Relaxed surfaces of Cs5As4Ca10Sn5Ba4 (P4mm)

Miller indices refer to the conventional cell with roughly a = 5.2 Å, c = 40.1 Å. A slab's termination, or an adsorbate's site, needn't be the most stable one. Unless it was free, the lattice is the bulk crystal's, which may come from another functional.

A (001) slab (4 As, 4 Ba, 10 Ca, 5 Cs and 5 Sn atoms), relaxed in r2SCAN+rVV10 with the first 21 atoms held:
28
Lattice="5.2135 0 0 0 5.2135 0 0 0 53.7441" pbc="T T F"
Ca 2.607 0 13.788
Ca 0 2.607 13.788
As 2.607 2.607 15.211
Cs 0 0 16.828
Cs 2.607 2.607 18.866
As 0 0 20.499
Ca 2.607 0 21.921
Ca 0 2.607 21.921
Sn 2.607 2.607 23.813
Ba 0 0 24.889
Ba 2.607 2.607 27.337
Sn 0 0 28.443
Ca 2.607 0 30.397
Ca 0 2.607 30.397
Sn 2.607 2.607 32.273
Ca 2.607 0 34.151
Ca 0 2.607 34.151
Sn 0 0 36.104
Ba 2.607 2.607 37.21
Ba 0 0 39.658
Sn 2.607 2.607 40.733
Cs 0 0 8.258
Cs 2.607 2.607 10.872
As 0 0 12.327
Ca 2.607 0 42.628
Ca 0 2.607 42.628
As 0 0 44.047
Cs 2.607 2.607 45.701

A (102) slab (12 As, 12 Ba, 30 Ca, 15 Cs and 15 Sn atoms, net moment 0.1 μB), relaxed in r2SCAN+rVV10 with the first 37 atoms held:
84
Lattice="5.2135 0 0 0 41.3841 0 0 0 31.601" pbc="T T F"
Cs 2.607 0.603 12.502
Ca 2.607 11.946 12.762
Sn 2.607 22.621 12.848
Ca 2.607 33.297 12.933
Ca 0 3.418 13.235
Ca 0 24.438 13.32
As 0 34.698 13.298
Ba 0 14.818 13.51
As 2.607 4.796 13.594
Ba 2.607 27.398 14.091
Cs 0 38.728 14.348
Sn 0 18.257 14.405
Cs 2.607 8.332 14.515
Ca 2.607 20.148 14.897
Sn 2.607 30.808 14.979
Ca 0 11.29 15.285
As 0 1.359 15.393
Ca 0 32.64 15.456
Ca 2.607 2.762 15.758
Sn 2.607 13.12 15.761
Ca 2.607 23.781 15.843
Cs 2.607 35.473 16.194
Sn 0 25.671 16.335
Cs 0 5.704 16.524
Ba 2.607 16.531 16.649
Ba 0 29.11 17.231
As 0 9.257 17.449
Ca 0 19.491 17.42
Cs 2.607 40.673 17.547
Ca 2.607 10.633 17.807
Sn 2.607 21.307 17.893
Ca 2.607 31.983 17.979
Ca 0 2.105 18.281
As 0 33.385 18.344
Ca 0 23.124 18.366
As 2.607 3.482 18.639
Ba 0 13.504 18.555
Ca 0 4.977 8.382
Cs 0 41.308 8.499
Ba 0 16.139 8.673
As 2.607 6.139 8.788
Cs 2.607 9.485 9.177
Ba 2.607 28.653 9.328
Ca 2.607 20.95 9.561
Sn 0 19.302 9.672
Sn 2.607 31.862 10.189
Ca 0 12.65 10.29
Ca 0 33.464 10.282
As 0 2.753 10.404
Sn 2.607 14.397 10.508
Ca 2.607 4.006 10.692
Ca 2.607 25.042 10.777
Sn 0 26.906 11.154
Cs 2.607 36.703 11.164
Cs 0 6.996 11.602
Ba 2.607 17.774 11.751
As 0 10.646 12.348
Ba 0 30.337 12.323
Ca 0 20.842 12.358
Ba 2.607 26.074 19.066
Cs 2.607 7.108 19.503
Sn 0 16.999 19.679
Ca 2.607 18.988 20.093
Sn 2.607 29.475 20.165
Ca 0 10.173 20.392
Ca 0 31.453 20.516
As 0 0.271 20.627
Ca 2.607 1.515 20.693
Sn 2.607 11.95 20.676
Ca 2.607 22.652 20.978
Cs 0 35.399 21.146
Sn 0 24.489 21.201
Ba 2.607 15.233 21.472
Cs 0 4.659 21.764
Ba 0 27.794 22.024
As 0 8.05 22.274
Cs 2.607 39.532 22.333
Ca 0 18.633 22.633
Ca 2.607 9.272 22.767
Ca 2.607 31.13 22.941
Sn 2.607 20.261 23.087
Ca 0 22.149 23.436
As 0 32.261 23.353
Cs 2.607 34.253 25.142

A (102) slab (16 As, 16 Ba, 40 Ca, 20 Cs and 20 Sn atoms, net moment 1.8 μB), relaxed in r2SCAN+rVV10 with the first 37 atoms held:
112
Lattice="5.2135 0 0 0 41.3841 0 0 0 36.6463" pbc="T T F"
Ca 0 11.29 15.285
As 0 1.359 15.393
Ca 0 32.64 15.456
Ca 2.607 2.762 15.758
Sn 2.607 13.12 15.761
Ca 2.607 23.781 15.843
Cs 2.607 35.473 16.194
Sn 0 25.671 16.335
Cs 0 5.704 16.524
Ba 2.607 16.531 16.649
Ba 0 29.11 17.231
As 0 9.257 17.449
Ca 0 19.491 17.42
Cs 2.607 40.673 17.547
Ca 2.607 10.633 17.807
Sn 2.607 21.307 17.893
Ca 2.607 31.983 17.979
Ca 0 2.105 18.281
As 0 33.385 18.344
Ca 0 23.124 18.366
As 2.607 3.482 18.639
Ba 0 13.504 18.555
Ba 2.607 26.085 19.137
Cs 0 37.415 19.393
Sn 0 16.944 19.45
Cs 2.607 7.019 19.56
Ca 2.607 18.834 19.943
Sn 2.607 29.494 20.024
Ca 0 9.976 20.33
As 0 0.045 20.438
Ca 0 31.326 20.501
Ca 2.607 1.448 20.803
Sn 2.607 11.807 20.807
Ca 2.607 22.467 20.888
Cs 2.607 34.16 21.239
Sn 0 24.358 21.381
Cs 0 4.39 21.569
Ca 0 5.002 8.422
Cs 0 -0.004 8.504
Ba 0 16.125 8.677
As 2.607 6.168 8.827
Cs 2.607 9.529 9.109
Ba 2.607 28.621 9.301
Ca 2.607 20.93 9.563
Sn 0 19.271 9.673
Sn 2.607 31.79 10.162
Ca 0 33.384 10.228
Ca 0 12.662 10.3
As 0 2.802 10.463
Sn 2.607 14.393 10.525
Ca 2.607 25.062 10.725
Ca 2.607 4.07 10.762
Sn 0 26.897 11.149
Cs 2.607 36.647 11.297
Cs 0 7.048 11.606
Ba 2.607 17.758 11.771
Ba 0 30.3 12.343
Cs 2.607 0.638 12.382
As 0 10.645 12.358
Ca 0 20.804 12.352
Ca 2.607 11.945 12.717
Sn 2.607 22.616 12.705
Ca 2.607 33.183 12.928
As 0 34.548 13.128
Ca 0 3.483 13.306
Ca 0 24.426 13.271
Ba 0 14.801 13.588
As 2.607 4.824 13.691
Ba 2.607 27.346 14.121
Cs 0 39.148 14.332
Cs 2.607 8.321 14.515
Sn 0 18.236 14.479
Ca 2.607 20.161 14.893
Sn 2.607 30.742 15.065
Ba 2.607 15.235 21.716
Ba 0 27.831 22.254
As 0 7.983 22.449
Ca 0 18.148 22.524
Ca 2.607 9.303 22.818
Cs 2.607 39.264 22.751
Sn 2.607 19.961 22.94
Ca 2.607 30.617 23.109
Ca 0 0.926 23.333
As 0 31.831 23.311
Ca 0 21.752 23.395
Ba 0 12.2 23.519
As 2.607 2.305 23.647
Ba 2.607 24.736 24.091
Cs 2.607 5.856 24.561
Sn 0 15.669 24.736
Ca 2.607 17.655 25.162
Sn 2.607 28.109 25.274
Ca 0 8.879 25.411
Ca 0 30.048 25.606
Ca 2.607 0.354 25.729
Sn 2.607 10.638 25.69
As 0 40.499 25.697
Ca 2.607 21.304 26.024
Cs 0 34.037 26.014
Sn 0 23.123 26.237
Ba 2.607 13.897 26.506
Cs 0 3.431 26.892
Ba 0 26.396 27.094
As 0 6.8 27.34
Cs 2.607 38.317 27.35
Ca 0 17.289 27.697
Ca 2.607 8.025 27.816
Ca 2.607 29.818 28.025
Sn 2.607 18.918 28.149
As 0 30.994 28.39
Ca 0 20.804 28.488
Cs 2.607 33.047 30.076

A (113) slab (12 As, 12 Ba, 30 Ca, 15 Cs and 15 Sn atoms, net moment 2 μB), relaxed in r2SCAN+rVV10 with the first 32 atoms held:
84
Lattice="7.3729 0 0 3.6865 41.5479 0 0 0 27.009" pbc="T T F"
As 3.686 4.777 11.743
Sn 3.686 18.512 11.712
Ca 1.843 11.736 11.753
Ca 5.53 11.736 11.753
Cs 7.373 6.335 12.174
As 7.373 34.562 12.32
Cs 3.686 8.3 12.716
Sn 7.373 22.205 12.732
Cs 3.686 35.988 12.713
Ca 1.843 2.914 13.141
Ca 5.53 2.914 13.141
As 7.373 9.874 13.151
Cs 7.373 38.576 13.428
Ca 5.53 32.675 13.711
Ca 9.216 32.675 13.711
Sn 3.686 25.897 13.751
Sn 3.686 13.069 14.033
Ca 1.843 19.905 14.009
Ca 5.53 19.905 14.009
Ba 7.373 26.963 14.046
Cs 3.686 41.167 14.144
Ba 7.373 14.105 14.32
As 3.686 1.027 14.532
Ba 3.686 29.323 14.697
Ba 3.686 16.466 14.971
Ca 5.53 23.524 15.008
Ca 9.216 23.524 15.008
Sn 7.373 30.359 14.984
As 7.373 3.795 15.297
Ca 1.843 10.754 15.306
Ca 5.53 10.754 15.306
Sn 7.373 17.531 15.266
Cs 3.686 7.462 8.069
Ca 1.866 12.89 8.203
Ca 5.507 12.89 8.203
Cs 7.373 36.815 8.341
As 7.373 5.952 8.549
Cs 7.373 9.322 9.14
Cs 3.686 39.615 9.235
Sn 3.686 23.262 9.303
As 3.686 35.987 9.26
As 3.686 11.069 9.539
Ca 1.686 4.05 9.689
Ca 5.687 4.05 9.689
Ca 5.418 33.883 10.146
Ca 9.328 33.883 10.146
Ca 1.916 20.922 10.394
Ca 5.456 20.922 10.394
Sn 7.373 14.078 10.48
Ba 3.686 27.913 10.492
Sn 7.373 27.124 10.623
Cs 3.686 0.55 10.74
Ba 3.686 15.093 10.911
As 7.373 1.99 10.975
Ba 7.373 30.47 11.218
Ca 5.559 24.571 11.382
Ca 9.187 24.571 11.382
Sn 3.686 31.413 11.39
Ba 7.373 17.379 11.532
Cs 3.686 5.777 15.9
As 3.686 33.528 15.865
Cs 7.373 35.094 16.163
Sn 3.686 21.214 16.431
Ca 1.711 1.848 16.613
Ca 5.662 1.848 16.613
As 3.686 9.279 16.888
Sn 7.373 24.859 17.32
Ca 5.422 31.648 17.282
Ca 9.324 31.648 17.282
Sn 7.373 12.363 17.426
Ba 3.686 26.001 17.46
Ca 1.869 18.843 17.587
Ca 5.504 18.843 17.587
As 3.686 41.325 17.624
Cs 3.686 37.775 17.776
Ba 3.686 12.584 17.933
Cs 7.373 8.436 18.083
Ba 7.373 28.316 18.239
Sn 3.686 29.252 18.292
Cs 7.373 40.441 18.275
Ba 7.373 15.508 18.518
Sn 3.686 16.373 18.512
Ca 5.545 22.63 18.603
Ca 9.201 22.63 18.603

A (001) slab (4 As, 4 Ba, 10 Ca, 5 Cs and 5 Sn atoms), relaxed in r2SCAN+rVV10 with the first 22 atoms held:
28
Lattice="5.2135 0 0 0 5.2135 0 0 0 53.7407" pbc="T T F"
As 2.607 2.607 12.523
Cs 0 0 14.14
Cs 2.607 2.607 16.177
As 0 0 17.811
Ca 2.607 0 19.233
Ca 0 2.607 19.233
Sn 2.607 2.607 21.125
Ba 0 0 22.2
Ba 2.607 2.607 24.649
Sn 0 0 25.754
Ca 2.607 0 27.708
Ca 0 2.607 27.708
Sn 2.607 2.607 29.585
Ca 2.607 0 31.462
Ca 0 2.607 31.462
Sn 0 0 33.416
Ba 2.607 2.607 34.522
Ba 0 0 36.969
Sn 2.607 2.607 38.045
Ca 2.607 0 39.938
Ca 0 2.607 39.938
As 0 0 41.386
Cs 2.607 2.607 8.074
As 0 0 9.678
Ca 2.607 0 11.1
Ca 0 2.607 11.1
Cs 2.607 2.607 42.868
Cs 0 0 45.462

A (112) slab (12 As, 12 Ba, 30 Ca, 15 Cs and 15 Sn atoms), relaxed in r2SCAN+rVV10 with the first 39 atoms held:
84
Lattice="7.3729 0 0 0 40.722 0 0 0 30.2393" pbc="T T F"
Sn 0 18.554 12.611
Cs 3.686 38.691 12.57
Cs 0 0.612 13.056
Ca 1.843 11.807 13.243
Ca 5.53 11.807 13.243
As 3.686 2.049 13.321
Sn 3.686 22.321 13.304
Ca 1.843 32.837 13.366
Ca 5.53 32.837 13.366
As 0 4.874 13.841
Sn 0 26.089 13.998
Cs 3.686 6.464 14.133
Ba 3.686 27.176 14.198
Cs 0 8.468 14.502
Ba 0 29.584 14.641
As 3.686 10.075 14.798
Ca 1.843 20.142 14.777
Ca 5.53 20.142 14.777
Sn 3.686 30.641 14.836
Ca 1.843 3.14 15.396
Ca 5.53 3.14 15.396
Sn 0 13.334 15.398
As 0 33.928 15.441
Ca 1.843 23.834 15.457
Ca 5.53 23.834 15.457
Ba 3.686 14.391 15.593
Cs 3.686 35.383 15.709
Ba 0 16.8 16.036
Sn 3.686 17.887 16.236
Cs 0 38.023 16.195
Cs 3.686 40.667 16.682
As 0 1.381 16.946
Ca 1.843 11.139 16.868
Ca 5.53 11.139 16.868
Sn 0 21.654 16.93
Ca 1.843 32.169 16.992
Ca 5.53 32.169 16.992
As 3.686 4.206 17.466
Sn 3.686 25.421 17.624
Cs 3.686 36.729 7.972
Cs 0 39.638 8.424
Cs 3.686 1.913 8.817
As 0 35.985 8.955
Ca 1.71 33.875 9.83
Ca 5.663 33.875 9.83
As 0 2.223 9.991
Ba 0 27.953 10.625
Sn 3.686 26.915 10.69
Ba 3.686 30.329 11.07
Sn 0 31.427 11.147
Ca 1.825 20.747 11.185
Ca 5.548 20.747 11.185
Ca 1.722 3.655 11.757
Ca 5.651 3.655 11.757
Ca 1.885 24.599 11.798
Ca 5.488 24.599 11.798
As 3.686 34.61 11.879
Sn 3.686 14.122 12.049
Ba 0 15.051 11.981
Cs 0 36.295 12.413
Ba 3.686 17.473 12.54
Ba 0 26.498 17.699
Cs 0 6.165 17.857
Cs 3.686 7.69 18.242
Sn 0 29.848 18.155
Ba 3.686 28.897 18.257
Ca 1.814 19.433 18.464
Ca 5.559 19.433 18.464
As 0 9.757 18.636
Ca 1.668 2.759 18.991
Ca 5.705 2.759 18.991
Sn 3.686 12.762 18.99
Ba 0 13.643 19.008
Ca 1.921 23.132 19.138
Ca 5.452 23.132 19.138
Sn 0 17.004 19.486
Ba 3.686 16.243 19.718
Sn 3.686 20.882 20.464
Ca 2.022 10.47 20.58
Ca 5.351 10.47 20.58
As 0 4.106 20.754
As 3.686 8.543 21.677
Cs 3.686 5.03 21.87
Cs 0 7.265 22.335

A (112) slab (20 As, 20 Ba, 50 Ca, 25 Cs and 25 Sn atoms, net moment 4.2 μB), relaxed in r2SCAN+rVV10 with the first 39 atoms held:
140
Lattice="7.3729 0 0 0 40.722 0 0 0 37.4904" pbc="T T F"
Sn 3.686 17.887 16.236
Cs 0 38.023 16.195
Cs 3.686 40.667 16.682
As 0 1.381 16.946
Ca 1.843 11.139 16.868
Ca 5.53 11.139 16.868
Sn 0 21.654 16.93
Ca 1.843 32.169 16.992
Ca 5.53 32.169 16.992
As 3.686 4.206 17.466
Sn 3.686 25.421 17.624
Cs 0 5.796 17.759
Ba 0 26.509 17.824
Cs 3.686 7.8 18.128
Ba 3.686 28.916 18.267
As 0 9.407 18.424
Ca 1.843 19.474 18.403
Ca 5.53 19.474 18.403
Sn 0 29.974 18.462
Ca 1.843 2.473 19.021
Ca 5.53 2.473 19.021
Sn 3.686 12.666 19.024
Ca 1.843 23.166 19.083
Ca 5.53 23.166 19.083
As 3.686 33.26 19.067
Ba 0 13.724 19.218
Cs 0 34.715 19.334
Ba 3.686 16.132 19.662
Cs 3.686 37.356 19.821
Sn 0 17.219 19.862
Cs 0 40 20.307
Ca 1.843 10.472 20.494
Ca 5.53 10.472 20.494
As 3.686 0.714 20.572
Sn 3.686 20.986 20.555
Ca 1.843 31.502 20.617
Ca 5.53 31.502 20.617
As 0 3.539 21.092
Sn 0 24.754 21.249
Cs 3.686 36.662 8.021
Cs 0 39.441 8.023
Cs 3.686 2.375 8.189
As 0 35.814 8.8
Ca 1.657 33.719 9.767
Ca 5.716 33.719 9.767
As 0 1.622 10.165
Ba 0 27.905 10.568
Sn 3.686 26.912 10.694
Ca 1.821 20.698 11.125
Ca 5.552 20.698 11.125
Ba 3.686 30.294 11.195
Sn 0 31.341 11.175
Cs 3.686 40.073 11.268
Ca 1.722 3.348 11.734
Ca 5.651 3.348 11.734
Ca 1.891 24.585 11.737
Ca 5.482 24.585 11.737
As 3.686 34.376 11.674
Sn 3.686 14.122 12.034
Ba 0 15.043 11.957
Cs 0 36.443 12.246
Ba 3.686 17.434 12.539
Sn 0 18.576 12.624
Ca 1.949 11.807 13.214
Ca 5.424 11.807 13.214
Sn 3.686 22.299 13.157
Ca 1.81 32.852 13.349
Ca 5.563 32.852 13.349
Cs 0 0.206 13.427
As 3.686 2.052 13.456
As 0 4.743 13.728
Cs 3.686 6.467 13.706
Sn 0 26.042 13.931
Ba 3.686 27.181 14.256
Cs 0 8.305 14.485
Ba 0 29.565 14.627
As 3.686 10.056 14.824
Ca 1.847 20.146 14.772
Ca 5.526 20.146 14.772
Sn 3.686 30.67 14.852
Sn 0 13.294 15.319
Ca 1.835 3.179 15.409
Ca 5.538 3.179 15.409
Ca 1.846 23.83 15.412
Ca 5.527 23.83 15.412
As 0 33.947 15.443
Cs 3.686 35.463 15.513
Ba 3.686 14.371 15.647
Ba 0 16.771 16.04
Cs 3.686 5.108 21.4
Ba 3.686 25.86 21.474
Cs 0 7.128 21.772
Ba 0 28.283 21.836
As 3.686 8.716 22.022
Ca 1.847 18.82 22.082
Ca 5.526 18.82 22.082
Sn 3.686 29.352 22.164
Ca 1.819 1.797 22.641
Ca 5.554 1.797 22.641
Sn 0 11.971 22.621
Ca 1.849 22.481 22.737
Ca 5.524 22.481 22.737
As 0 32.554 22.661
Cs 3.686 34.155 22.815
Ba 3.686 13.069 22.89
Ba 0 15.464 23.21
Sn 3.686 16.567 23.49
Cs 3.686 39.362 23.656
Ca 1.885 9.77 24.128
Ca 5.488 9.77 24.128
As 0 40.672 24.129
Sn 0 20.375 24.287
Ca 1.731 30.816 24.279
Ca 5.642 30.816 24.279
Cs 0 36.905 24.416
As 3.686 2.613 24.735
Sn 3.686 24.062 24.888
Ba 0 25.216 24.851
Cs 0 4.709 25.183
Cs 3.686 6.204 25.403
Sn 0 28.506 25.462
Ba 3.686 27.568 25.561
As 0 8.328 25.826
Ca 1.811 18.074 25.757
Ca 5.562 18.074 25.757
Ca 1.665 1.213 26.243
Ca 5.708 1.213 26.243
Ba 0 12.255 26.234
Sn 3.686 11.361 26.278
Ca 1.962 21.762 26.411
Ca 5.411 21.762 26.411
Sn 0 15.618 26.693
Ba 3.686 14.861 26.964
Sn 3.686 19.537 27.742
Ca 2.021 9.005 27.782
Ca 5.352 9.005 27.782
As 0 2.558 28.011
As 3.686 7.035 28.818
Cs 3.686 3.515 29.086
Cs 0 5.763 29.539

A (101) slab (12 As, 12 Ba, 30 Ca, 15 Cs and 15 Sn atoms, net moment 1.7 μB), relaxed in r2SCAN+rVV10 with the first 45 atoms held:
84
Lattice="5.2135 0 0 0 40.3869 0 0 0 33.5898" pbc="T T F"
Ba 0 15.857 12.584
Cs 2.607 36.686 12.666
Sn 0 19.381 13.042
Ca 2.607 21.318 13.294
Cs 2.607 1.627 13.36
Ca 0 4.512 13.735
Ca 2.607 25.041 13.779
As 2.607 5.923 13.919
Sn 0 26.978 14.031
Cs 2.607 9.548 14.391
Ba 0 30.502 14.49
Ca 0 12.578 14.785
Ca 2.607 33.446 14.873
Sn 2.607 14.454 15.03
As 0 34.882 15.06
Ba 2.607 17.948 15.484
Cs 0 39.012 15.598
Ca 0 20.982 15.879
As 0 2.738 16.133
Sn 2.607 22.843 16.122
Ca 2.607 4.176 16.32
Ca 0 24.705 16.364
Cs 0 7.191 16.713
Ba 2.607 27.738 16.759
As 0 10.831 17.187
Sn 2.607 31.232 17.214
Ca 2.607 12.241 17.37
Ca 0 33.109 17.458
Ba 0 15.184 17.753
Cs 2.607 36.013 17.836
Sn 0 18.708 18.212
Cs 2.607 0.954 18.53
Ca 2.607 20.645 18.464
Ca 0 3.839 18.905
Ca 2.607 24.368 18.949
As 2.607 5.25 19.089
Sn 0 26.305 19.201
Cs 2.607 8.875 19.561
Ba 0 29.829 19.66
Ca 0 11.905 19.955
Ca 2.607 32.773 20.043
Sn 2.607 13.781 20.199
As 0 34.209 20.23
Ba 2.607 17.275 20.654
Cs 0 38.339 20.768
Cs 2.607 3.049 7.678
Ca 0 5.784 8.757
As 2.607 6.818 9.015
Cs 2.607 10.279 9.076
Ca 0 13.739 9.585
Cs 0 0.127 9.945
Sn 2.607 15.258 10.077
Ba 2.607 18.509 10.559
As 0 3.586 10.843
Ca 0 21.797 10.781
Sn 2.607 23.527 10.905
Ca 2.607 4.916 11.175
Ca 0 25.244 11.214
Cs 0 7.99 11.736
As 0 11.647 11.874
Ba 2.607 28.502 11.874
Ca 2.607 12.929 12.164
Sn 2.607 31.792 12.241
Ca 0 33.406 12.205
As 0 1.952 21.094
Ca 0 20.321 21.097
Ca 2.607 3.082 21.359
Sn 2.607 22.127 21.477
Ca 0 23.963 21.559
Ba 2.607 27.081 21.81
Cs 0 6.564 21.913
As 0 10.129 22.203
Ca 2.607 11.201 22.511
Sn 2.607 30.572 22.466
Ca 0 32.492 22.606
Ba 0 14.581 22.665
Sn 0 17.916 23.065
Cs 2.607 35.529 23.589
Ca 2.607 19.535 23.736
Sn 0 25.853 24.008
Ca 2.607 24.114 24.275
Ba 0 29.236 24.537
As 0 33.338 25.307
Ca 2.607 32.308 25.379

A (101) slab (16 As, 16 Ba, 40 Ca, 20 Cs and 20 Sn atoms, net moment 2.6 μB), relaxed in r2SCAN+rVV10 with the first 44 atoms held:
112
Lattice="5.2135 0 0 0 40.3869 0 0 0 38.7597" pbc="T T F"
Ba 2.607 17.948 15.484
Cs 0 39.012 15.598
Ca 0 20.982 15.879
As 0 2.738 16.133
Sn 2.607 22.843 16.122
Ca 2.607 4.176 16.32
Ca 0 24.705 16.364
Cs 0 7.191 16.713
Ba 2.607 27.738 16.759
As 0 10.831 17.187
Sn 2.607 31.232 17.214
Ca 2.607 12.241 17.37
Ca 0 33.109 17.458
Ba 0 15.184 17.753
Cs 2.607 36.013 17.836
Sn 0 18.708 18.212
Cs 2.607 0.954 18.53
Ca 2.607 20.645 18.464
Ca 0 3.839 18.905
Ca 2.607 24.368 18.949
As 2.607 5.25 19.089
Sn 0 26.305 19.201
Cs 2.607 8.875 19.561
Ba 0 29.829 19.66
Ca 0 11.905 19.955
Ca 2.607 32.773 20.043
Sn 2.607 13.781 20.199
As 0 34.209 20.23
Ba 2.607 17.275 20.654
Cs 0 38.339 20.768
Ca 0 20.309 21.049
As 0 2.066 21.303
Sn 2.607 22.17 21.292
Ca 2.607 3.503 21.49
Ca 0 24.032 21.534
Cs 0 6.518 21.883
Ba 2.607 27.065 21.929
As 0 10.158 22.357
Sn 2.607 30.559 22.384
Ca 2.607 11.568 22.54
Ca 0 32.436 22.628
Ba 0 14.511 22.923
Cs 2.607 35.34 23.006
Sn 0 18.035 23.382
Cs 2.607 3.125 7.682
Ca 0 5.819 8.816
As 2.607 6.865 9.092
Cs 2.607 10.327 9.1
Ca 0 13.801 9.648
Cs 0 0.159 9.951
Sn 2.607 15.283 10.177
Ba 2.607 18.526 10.538
Ca 0 21.816 10.671
Sn 2.607 23.54 10.8
As 0 3.63 10.906
Ca 0 25.253 11.108
Ca 2.607 4.964 11.247
Cs 0 8.038 11.778
Ba 2.607 28.489 11.838
As 0 11.667 11.906
Ca 2.607 12.943 12.2
Ca 0 33.293 12.161
Sn 2.607 31.727 12.294
Cs 2.607 36.574 12.713
Ba 0 15.847 12.755
Sn 0 19.46 12.914
Ca 2.607 21.394 13.233
Cs 2.607 1.617 13.358
Ca 2.607 24.998 13.696
Ca 0 4.564 13.762
Sn 0 26.949 13.881
As 2.607 5.974 14.028
Cs 2.607 9.574 14.423
Ba 0 30.494 14.641
Ca 0 12.573 14.775
Ca 2.607 33.441 14.871
As 0 34.814 14.925
Sn 2.607 14.459 15.105
Cs 2.607 0.166 23.478
Ca 2.607 19.986 23.702
Ca 0 3.164 24.052
Ca 2.607 23.661 24.162
As 2.607 4.508 24.349
Sn 0 25.626 24.288
Cs 2.607 8.111 24.586
Ba 0 29.172 24.82
Ca 0 11.142 25.12
Ca 2.607 32.14 25.244
As 0 33.514 25.356
Sn 2.607 12.983 25.513
Ba 2.607 16.59 25.705
As 0 1.295 26.249
Ca 0 19.649 26.293
Ca 2.607 2.369 26.483
Cs 0 38.258 26.638
Sn 2.607 21.458 26.687
Ca 0 23.314 26.727
Ba 2.607 26.432 26.952
Cs 0 5.785 27.135
As 0 9.299 27.31
Sn 2.607 29.912 27.639
Ca 2.607 10.365 27.66
Ca 0 31.817 27.756
Ba 0 13.85 27.858
Sn 0 17.195 28.174
Cs 2.607 34.853 28.482
Ca 2.607 18.789 28.882
Sn 0 25.21 29.168
Ca 2.607 23.466 29.443
Ba 0 28.592 29.713
As 0 32.771 30.41
Ca 2.607 31.747 30.521

A (201) slab (20 As, 20 Ba, 50 Ca, 25 Cs and 25 Sn atoms, net moment 1.6 μB), relaxed in r2SCAN+rVV10 with the first 69 atoms held:
140
Lattice="5.2135 0 0 0 80.2674 0 0 0 31.5423" pbc="T T F"
Ba 0 31.033 12.66
Sn 2.607 72.24 12.73
Ca 2.607 33.995 12.853
As 0 35.441 12.947
Ca 0 74.129 12.853
Cs 2.607 77.051 13.043
Cs 0 39.596 13.218
Cs 2.607 2.145 13.392
As 0 43.736 13.487
Ca 0 5.049 13.581
Ca 2.607 45.182 13.581
As 2.607 6.469 13.674
Cs 0 48.216 13.779
Cs 2.607 10.116 13.911
As 0 51.88 14.017
Ca 0 13.165 14.11
Ca 2.607 53.299 14.11
Sn 2.607 15.053 14.233
Ba 0 56.26 14.302
Ba 2.607 18.57 14.461
Sn 0 59.806 14.533
Ca 0 21.622 14.66
Ca 2.607 61.756 14.66
Sn 2.607 23.495 14.782
Ca 0 25.368 14.904
Ca 2.607 65.502 14.904
Sn 0 67.451 15.031
Ba 2.607 28.421 15.103
Sn 2.607 31.937 15.332
Ba 0 70.998 15.262
Ca 0 33.826 15.455
Ca 2.607 73.96 15.455
As 0 75.405 15.549
Cs 2.607 36.748 15.645
Cs 0 79.561 15.819
Cs 2.607 42.11 15.994
As 0 3.433 16.089
Ca 2.607 4.879 16.183
Ca 0 45.013 16.183
As 2.607 46.433 16.275
Cs 0 7.913 16.38
Cs 2.607 50.08 16.512
As 0 11.577 16.619
Ca 2.607 12.996 16.711
Ca 0 53.129 16.711
Sn 2.607 55.017 16.834
Ba 0 15.957 16.904
Sn 0 19.503 17.134
Ba 2.607 58.534 17.063
Ca 2.607 21.453 17.261
Ca 0 61.587 17.261
Sn 2.607 63.459 17.383
Ca 2.607 25.199 17.505
Ca 0 65.333 17.505
Sn 0 27.148 17.632
Ba 2.607 68.386 17.704
Ba 0 30.695 17.863
Sn 2.607 71.901 17.933
Ca 2.607 33.657 18.056
As 0 35.102 18.15
Ca 0 73.79 18.056
Cs 2.607 76.712 18.246
Cs 0 39.258 18.42
Cs 2.607 1.807 18.595
As 0 43.397 18.69
Ca 0 4.71 18.784
Ca 2.607 44.844 18.784
As 2.607 6.13 18.876
Cs 0 47.877 18.981
Cs 2.607 3.204 7.611
Ca 0 5.991 8.533
Cs 2.607 10.503 8.566
As 2.607 7.045 8.724
Ca 0 14.02 8.9
Sn 2.607 15.543 9.324
Ca 0 22.113 9.398
Sn 2.607 23.846 9.416
Ba 2.607 18.813 9.481
Ca 0 25.575 9.588
Cs 0 0.419 10.044
Ba 2.607 28.872 10.106
Ca 0 33.768 10.179
Sn 2.607 32.189 10.327
Cs 2.607 37.063 10.577
As 0 3.938 10.76
Cs 2.607 42.49 10.906
Ca 2.607 5.282 10.999
Ca 0 45.702 11.108
As 2.607 46.794 11.217
As 0 12.033 11.298
Cs 2.607 50.326 11.264
Cs 0 8.381 11.362
Ca 2.607 13.322 11.484
Ca 0 53.844 11.54
Ba 0 16.29 11.845
Sn 0 19.909 11.781
Sn 2.607 55.444 11.876
Ca 2.607 21.86 11.986
Ca 0 62.075 12.113
Sn 2.607 63.806 12.131
Ca 2.607 25.492 12.207
Sn 0 27.46 12.233
Ba 2.607 58.77 12.152
Ca 0 65.548 12.323
Ba 2.607 68.876 12.805
Cs 2.607 9.715 18.96
As 0 51.478 19.057
Ba 0 55.963 19.224
Ca 0 12.749 19.313
Ca 2.607 52.569 19.319
Sn 0 59.352 19.391
Ba 2.607 18.211 19.546
Sn 2.607 14.606 19.583
Ca 0 21.308 19.904
Ca 2.607 61.021 19.927
Sn 0 67.282 19.902
Ca 0 24.967 20.14
Sn 2.607 23.125 20.158
Ba 2.607 28.089 20.194
Ca 2.607 65.556 20.223
Ba 0 70.683 20.182
Sn 2.607 31.612 20.608
Ca 0 33.542 20.632
As 0 75.079 20.617
Ca 2.607 74.003 20.774
As 0 3.033 21.152
Ca 2.607 4.175 21.281
Cs 2.607 36.657 21.461
Cs 0 7.582 21.631
As 0 11.074 21.632
Cs 0 79.612 21.702
Ca 2.607 12.153 21.904
Ba 0 15.623 21.873
Sn 0 18.982 21.943
Ca 2.607 20.621 22.54
Sn 0 27.003 22.466
Ca 2.607 25.293 22.844
Ba 0 30.411 22.77
As 0 34.55 23.275
Ca 2.607 33.527 23.407
